Relaxed crystal structures

GeSi2As (P-3m1), relaxed in r2SCAN:
{"group": "P-3m1", "cell": {"a": 3.811, "c": 14.392}, "sites": [["Ge", "2c", 0, 0, 0.0851], ["Si", "2d", "1/3", "2/3", 0.1432], ["Si", "2d", "1/3", "2/3", 0.3055], ["As", "2d", "2/3", "1/3", 0.3773]]}

Al2AsTe (R-3m), relaxed in r2SCAN:
{"group": "R-3m", "cell": {"a": 4.07, "c": 46.713}, "sites": [["Al", "6c", 0, 0, 0.0277], ["As", "6c", 0, 0, 0.3797], ["Al", "6c", 0, 0, 0.4309], ["Te", "6c", 0, 0, 0.209]]}

Al2AsTe (P63/mmc), relaxed in r2SCAN:
{"group": "P6_3/mmc", "cell": {"a": 4.065, "c": 31.108}, "sites": [["Al", "4e", 0, 0, 0.2083], ["As", "4f", "1/3", "2/3", 0.1801], ["Al", "4f", "1/3", "2/3", 0.1033], ["Te", "4f", "2/3", "1/3", 0.063]]}
